Relaxed structures: P4/mmm TiAl(101) on I41md TaP(001)

5 cells of TiAl(101) on 6 of TaP(001), with [1-2-1] along [2-10]; the film is strained by −0.7% and −4.0% in the plane and +1.1% along its normal. The learned potential PET-MAD placed the film on the substrate, for up to three pairs of terminations. DFT then relaxed up to 6 Å on each side of the interface, with the rest of the substrate held and the rest of the film rigid, and the same atoms of each slab alone.

The interface (25 Al, 30 P, 30 Ta and 25 Ti atoms), relaxed in r2SCAN+rVV10:
110
Lattice="3.3177 6.6354 0 -6.6354 6.6354 0 0 0 38.4" pbc="T T F"
P -1.655 4.965 7.228
P 1.663 4.965 7.228
P -4.973 8.282 7.228
P -1.655 8.282 7.228
P 1.663 8.282 7.228
P -1.655 11.6 7.228
Ta 0.007 3.305 8.142
Ta -3.311 6.622 8.142
Ta 0.007 6.622 8.142
Ta -3.311 9.94 8.142
Ta 0.007 9.94 8.142
Ta -3.311 13.258 8.142
P 0.003 1.648 10.081
P -3.315 4.966 10.081
P 0.003 4.966 10.081
P -3.315 8.284 10.081
P 0.003 8.284 10.081
P -3.315 11.601 10.081
Ta -1.658 3.307 11.048
Ta -4.976 6.625 11.048
Ta -1.658 6.625 11.048
Ta 1.66 6.625 11.048
Ta -4.976 9.943 11.048
Ta -1.658 9.943 11.048
P 0 0 12.923
P -3.318 3.318 12.923
P 0 3.318 12.923
P -3.318 6.635 12.923
P 0 6.635 12.923
P -3.318 9.953 12.923
Ta -1.659 1.659 13.866
Ta -4.976 4.976 13.866
Ta -1.659 4.977 13.866
Ta 1.659 4.976 13.866
Ta -4.976 8.294 13.866
Ta -1.659 8.294 13.866
P -1.653 3.318 15.748
P 1.669 6.641 15.75
P -4.962 6.638 15.757
P -1.656 6.641 15.755
P -4.953 9.946 15.754
P -1.655 9.955 15.761
Ta 0.022 1.661 16.692
Ta -3.309 4.981 16.707
Ta 0.014 4.975 16.676
Ta -3.304 8.292 16.718
Ta -0.004 8.298 16.698
Ta -3.306 11.621 16.709
P -1.646 1.658 18.563
P 1.65 4.937 18.591
P -4.973 4.994 18.619
P -1.608 5.012 18.582
P -4.958 8.25 18.645
P -1.642 8.316 18.652
Ta -3.28 3.353 19.387
Ta 3.288 6.63 19.427
Ta -0.014 3.293 19.517
Ta -3.261 6.617 19.532
Ta 0.047 6.643 19.521
Ta -3.325 9.96 19.48
Ti -1.753 11.668 21.421
Al 1.537 8.396 21.459
Ti -1.219 8.896 21.549
Al -2.445 4.474 21.73
Ti -5.693 7.8 21.712
Al 2.136 5.775 21.767
Ti 0.181 3.808 22.091
Ti -0.548 6.397 22.09
Al -3.18 7.099 22.105
Al -3.823 9.804 22.076
Ti 0.372 9.549 24.079
Al -2.29 10.257 24.136
Al -2.954 12.882 24.079
Al -0.324 2.245 24.191
Ti -3.618 5.572 24.194
Ti 1.015 6.946 24.209
Al -1.669 7.63 24.216
Ti 1.651 4.317 24.256
Al -1.003 4.921 24.27
Ti -4.344 8.281 24.251
Al 1.165 2.752 26.522
Ti -1.489 3.415 26.522
Al 0.501 5.406 26.522
Ti -2.153 6.069 26.522
Al -4.807 6.733 26.522
Ti 2.492 7.396 26.522
Al -0.162 8.06 26.522
Ti -2.816 8.723 26.522
Al -0.826 10.714 26.522
Ti -3.48 11.378 26.522
Ti 0.02 3.884 28.828
Ti -0.643 6.538 28.828
Ti -5.952 7.865 28.828
Ti -1.307 9.192 28.828
Ti -1.97 11.846 28.828
Al -2.635 4.553 28.853
Al 2.01 5.88 28.853
Al -3.298 7.207 28.853
Al 1.346 8.534 28.853
Al -3.962 9.861 28.853
Ti 1.524 4.373 31.133
Ti -3.785 5.7 31.133
Ti 0.86 7.027 31.133
Ti -4.448 8.354 31.133
Ti 0.196 9.681 31.133
Al -0.475 2.364 31.267
Al -1.139 5.019 31.267
Al -1.803 7.673 31.267
Al -2.466 10.327 31.267
Al -3.13 12.981 31.267

The strained slab of P4/mmm TiAl(101) alone (25 Al and 25 Ti atoms), relaxed in r2SCAN+rVV10:
50
Lattice="3.3177 6.6354 0 -6.6354 6.6354 0 0 0 23.04" pbc="T T F"
Al -1.788 1.849 6.776
Al -2.451 4.504 6.776
Al 2.193 5.83 6.777
Al -3.115 7.158 6.776
Al -3.779 9.812 6.776
Ti 0.192 3.822 6.929
Ti -5.116 5.149 6.929
Ti -0.471 6.476 6.929
Ti -5.78 7.803 6.929
Ti -1.135 9.13 6.929
Al -0.297 2.31 9.188
Ti -2.944 2.981 9.2
Ti 1.701 4.308 9.2
Al -0.961 4.964 9.188
Ti -3.608 5.635 9.2
Al -6.269 6.291 9.188
Ti 1.037 6.962 9.2
Al -1.624 7.619 9.189
Ti -4.271 8.289 9.2
Al -2.288 10.273 9.188
Ti -0.783 0.791 11.52
Al 1.207 2.781 11.52
Ti -1.447 3.445 11.52
Al -4.101 4.109 11.52
Al 0.544 5.436 11.52
Ti -2.11 6.099 11.52
Al -4.764 6.763 11.52
Al -0.12 8.09 11.52
Ti -2.774 8.753 11.52
Ti -3.437 11.408 11.52
Ti 0.063 3.913 13.826
Ti -0.601 6.568 13.826
Ti -5.909 7.895 13.826
Ti -1.264 9.222 13.826
Ti -1.928 11.876 13.826
Al -1.929 1.929 13.851
Al -2.592 4.583 13.851
Al 2.052 5.91 13.851
Al -3.256 7.237 13.851
Al -3.919 9.891 13.851
Ti 1.566 4.402 16.131
Ti -3.742 5.73 16.131
Ti 0.902 7.057 16.131
Ti -4.406 8.384 16.131
Ti 0.239 9.711 16.131
Al -0.433 2.394 16.265
Al -1.096 5.048 16.265
Al -1.76 7.703 16.265
Al -2.424 10.357 16.265
Al -3.087 13.011 16.265
